Relaxed structures: Pd(001) on ZrO2-ended BaZrO3(001) (cubic perovskite structure)

The metal film is strained to fit the substrate, and the learned potential PET-MAD placed it. DFT then relaxed the substrate's upper half and the film's two nearest planes, with the rest of the film rigid.

The interface (8 Ba, 24 O, 36 Pd and 8 Zr atoms), relaxed in r2SCAN+rVV10:
76
Lattice="8.3866 0 0 0 8.3866 0 0 0 25.45" pbc="T T F"
O 2.098 2.1 5.5
O 6.292 2.1 5.5
O 2.098 6.293 5.5
O 6.292 6.293 5.5
Ba 4.192 4.19 5.616
Ba 8.385 4.19 5.616
Ba 4.192 8.383 5.616
Ba 8.385 8.383 5.616
O 2.097 0 7.541
O 6.29 0 7.541
O 0 2.097 7.541
Zr 2.097 2.097 7.541
O 4.193 2.097 7.541
Zr 6.29 2.097 7.541
O 2.097 4.193 7.541
O 6.29 4.193 7.541
O 0 6.29 7.541
Zr 2.097 6.29 7.541
O 4.193 6.29 7.541
Zr 6.29 6.29 7.541
Ba -0.001 0 9.693
Ba 4.193 0 9.732
O 2.208 2.21 9.707
O 6.177 2.209 9.707
Ba 0 4.194 9.732
Ba 4.193 4.193 9.731
O 2.209 6.178 9.707
O 6.177 6.179 9.707
O 2.072 0.001 11.481
O 6.314 0.001 11.482
O 8.385 2.074 11.481
O 8.385 6.315 11.481
Zr 2.052 2.054 11.72
Zr 6.333 2.054 11.72
Zr 2.052 6.335 11.721
Zr 6.333 6.335 11.72
O 4.192 2.039 11.873
O 2.035 4.194 11.876
O 6.346 4.194 11.873
O 4.192 6.351 11.876
Pd 4.186 1.409 13.954
Pd 1.386 4.196 13.952
Pd 6.974 4.199 13.954
Pd 4.185 6.995 13.953
Pd 4.18 4.201 14.118
Pd 1.363 1.375 14.265
Pd 7.007 1.376 14.268
Pd 1.361 7.019 14.263
Pd 7.006 7.021 14.266
Pd 2.853 0.004 16.016
Pd 5.515 0.005 16.017
Pd 2.798 2.812 16.015
Pd 5.57 2.813 16.015
Pd 8.378 2.867 16.017
Pd 8.377 5.53 16.016
Pd 2.797 5.584 16.015
Pd 5.569 5.584 16.015
Pd 8.378 0.005 16.138
Pd 1.389 1.403 17.914
Pd 4.184 1.403 17.914
Pd 6.98 1.403 17.914
Pd 1.389 4.199 17.914
Pd 4.184 4.199 17.914
Pd 6.98 4.199 17.914
Pd 1.389 6.994 17.914
Pd 4.184 6.994 17.914
Pd 6.98 6.994 17.914
Pd 2.787 0.006 19.86
Pd 5.582 0.006 19.86
Pd 8.378 0.006 19.86
Pd 2.787 2.801 19.86
Pd 5.582 2.801 19.86
Pd 8.378 2.801 19.86
Pd 2.787 5.597 19.86
Pd 5.582 5.597 19.86
Pd 8.378 5.597 19.86

The substrate's slab alone (8 Ba, 24 O and 8 Zr atoms), relaxed in r2SCAN+rVV10:
40
Lattice="8.3866 0 0 0 8.3866 0 0 0 25.45" pbc="T T F"
O 2.098 2.1 5.5
O 6.292 2.1 5.5
O 2.098 6.293 5.5
O 6.292 6.293 5.5
Ba 4.192 4.19 5.616
Ba 8.385 4.19 5.616
Ba 4.192 8.383 5.616
Ba 8.385 8.383 5.616
O 2.097 0 7.541
O 6.29 0 7.541
O 0 2.097 7.541
Zr 2.097 2.097 7.541
O 4.193 2.097 7.541
Zr 6.29 2.097 7.541
O 2.097 4.193 7.541
O 6.29 4.193 7.541
O 0 6.29 7.541
Zr 2.097 6.29 7.541
O 4.193 6.29 7.541
Zr 6.29 6.29 7.541
O 2.096 2.096 9.697
O 6.289 2.096 9.697
O 2.096 6.289 9.697
O 6.289 6.289 9.697
Ba 0 -0.001 9.779
Ba 4.193 -0.001 9.779
Ba 0 4.193 9.779
Ba 4.193 4.193 9.779
Zr 2.096 2.095 11.671
O 4.192 2.095 11.703
Zr 6.289 2.095 11.671
O 8.385 2.095 11.703
O 2.095 4.192 11.703
O 6.288 4.192 11.703
Zr 2.096 6.288 11.671
O 4.192 6.288 11.703
Zr 6.289 6.288 11.671
O 8.385 6.288 11.703
O 2.095 8.385 11.703
O 6.288 8.385 11.703

The strained film alone (36 Pd atoms), relaxed in r2SCAN+rVV10:
36
Lattice="8.3866 0 0 0 8.3866 0 0 0 25.45" pbc="T T F"
Pd 0.965 1.818 14.03
Pd 3.761 1.818 14.03
Pd 6.556 1.818 14.03
Pd 0.965 4.613 14.03
Pd 3.761 4.613 14.03
Pd 6.556 4.613 14.03
Pd 0.965 7.409 14.03
Pd 3.761 7.409 14.03
Pd 6.556 7.409 14.03
Pd 2.364 0.421 15.898
Pd 5.159 0.421 15.898
Pd 7.955 0.421 15.898
Pd 2.364 3.216 15.898
Pd 5.159 3.216 15.898
Pd 7.955 3.216 15.898
Pd 2.364 6.012 15.898
Pd 5.159 6.012 15.898
Pd 7.955 6.012 15.898
Pd 0.968 1.82 17.772
Pd 3.763 1.82 17.772
Pd 6.559 1.82 17.772
Pd 0.968 4.615 17.772
Pd 3.763 4.615 17.772
Pd 6.559 4.615 17.772
Pd 0.968 7.411 17.772
Pd 3.763 7.411 17.772
Pd 6.559 7.411 17.772
Pd 2.365 0.422 19.718
Pd 5.161 0.422 19.718
Pd 7.957 0.422 19.718
Pd 2.365 3.218 19.718
Pd 5.161 3.218 19.718
Pd 7.957 3.218 19.718
Pd 2.365 6.013 19.718
Pd 5.161 6.013 19.718
Pd 7.957 6.013 19.718
